Relaxed surfaces of Mn3GaN (Pm-3m)

Miller indices refer to the conventional cell with roughly a = 3.9 Å. A slab's termination, or an adsorbate's site, needn't be the most stable one. Unless it was free, the lattice is the bulk crystal's, which may come from another functional.

A (100) slab (3 Ga, 9 Mn and 3 N atoms, net moment 11.1 μB), relaxed in r2SCAN with the first 5 atoms held:
15
Lattice="3.9831 0 0 0 3.9877 0 0 0 24.2379" pbc="T T F"
Ga 0 0 11.123
Mn 1.992 1.994 11.123
Mn 1.992 0 13.115
Mn 0 1.994 13.115
N 1.992 1.994 13.115
Mn 1.992 1.994 7.038
Ga 0 0 7.146
Mn 0 1.994 9.105
N 1.992 1.994 9.123
Mn 1.992 0 9.157
Ga 0 0 15.086
Mn 1.992 1.994 15.102
Mn 1.992 0 16.945
N 1.992 1.994 17.112
Mn 0 1.994 17.164

A (310) slab (18 Ga, 54 Mn and 18 N atoms, net moment 65.8 μB), relaxed in r2SCAN:
90
Lattice="7.9753 0 0 0 12.5958 0 0 0 25.6162" pbc="T T F"
Mn 1.994 0.646 7.345
Mn 5.981 6.236 7.347
N 1.994 11.304 7.729
N 5.981 11.213 7.79
Ga 0.081 4.947 7.887
Ga 3.907 4.947 7.887
Mn 4.026 11.376 7.852
Mn 7.937 11.376 7.852
Mn 1.994 9.392 8.271
Mn 1.994 3.189 8.405
Mn 5.981 3.384 8.365
Mn 5.981 9.414 8.4
Ga 4.004 1.411 8.862
Ga 7.959 1.411 8.862
N 5.981 7.489 8.949
Mn 0.017 7.487 9.026
Mn 3.971 7.487 9.026
N 1.994 7.585 9.047
Mn 5.981 12.13 9.481
Mn 1.994 5.669 9.554
Mn 1.994 11.805 9.685
Mn 5.981 5.708 9.962
N 1.994 3.815 10.349
Ga -0.001 10.015 10.266
Ga 3.988 10.015 10.266
Mn 0.006 3.8 10.403
Mn 3.981 3.8 10.403
N 5.981 3.815 10.377
Mn 1.994 1.878 10.841
Mn 5.981 1.906 10.86
Mn 1.994 8.185 10.929
Mn 5.981 8.218 10.89
N 5.981 0.007 11.449
N 1.994 12.584 11.478
Mn 3.994 12.586 11.455
Mn 7.969 12.586 11.455
Ga 0.012 6.304 11.609
Ga 3.976 6.304 11.609
Mn 5.981 10.698 12.085
Mn 1.994 4.435 12.24
Mn 5.981 4.314 12.293
Mn 1.994 10.72 12.251
Ga 0 2.519 12.808
Ga 3.988 2.519 12.808
Mn 0 8.817 12.808
N 1.994 8.811 12.824
Mn 3.988 8.817 12.808
N 5.981 8.824 12.792
Mn 1.994 0.725 13.324
Mn 5.981 0.603 13.376
Mn 5.981 6.914 13.366
Mn 1.994 6.936 13.531
Ga 3.999 11.33 14.007
Ga 7.964 11.33 14.007
N 5.981 5.05 14.138
Mn 0.006 5.048 14.161
N 1.994 5.032 14.167
Mn 3.982 5.048 14.161
Mn 1.994 9.416 14.726
Mn 5.981 9.45 14.687
Mn 1.994 3.133 14.756
Mn 5.981 3.161 14.775
N 1.994 1.223 15.24
Mn 3.994 1.238 15.213
Mn 7.969 1.238 15.213
N 5.981 1.224 15.268
Ga 0.001 7.619 15.35
Ga 3.987 7.619 15.35
Mn 1.994 11.926 15.655
Mn 5.981 5.829 15.931
Mn 1.994 5.504 16.135
Mn 5.981 11.965 16.062
N 5.981 10.049 16.57
Mn 4.004 10.147 16.591
Mn 7.959 10.147 16.591
N 1.994 10.145 16.667
Ga 0.016 3.628 16.755
Ga 3.972 3.628 16.755
Mn 5.981 1.85 17.211
Mn 1.994 8.22 17.216
Mn 1.994 1.654 17.251
Mn 5.981 8.242 17.346
Ga 4.068 0.091 17.729
Ga 7.895 0.091 17.729
Mn 0.038 6.258 17.764
Mn 3.949 6.258 17.764
N 1.994 6.421 17.826
N 5.981 6.33 17.887
Mn 5.981 4.392 18.272
Mn 1.994 11.398 18.27
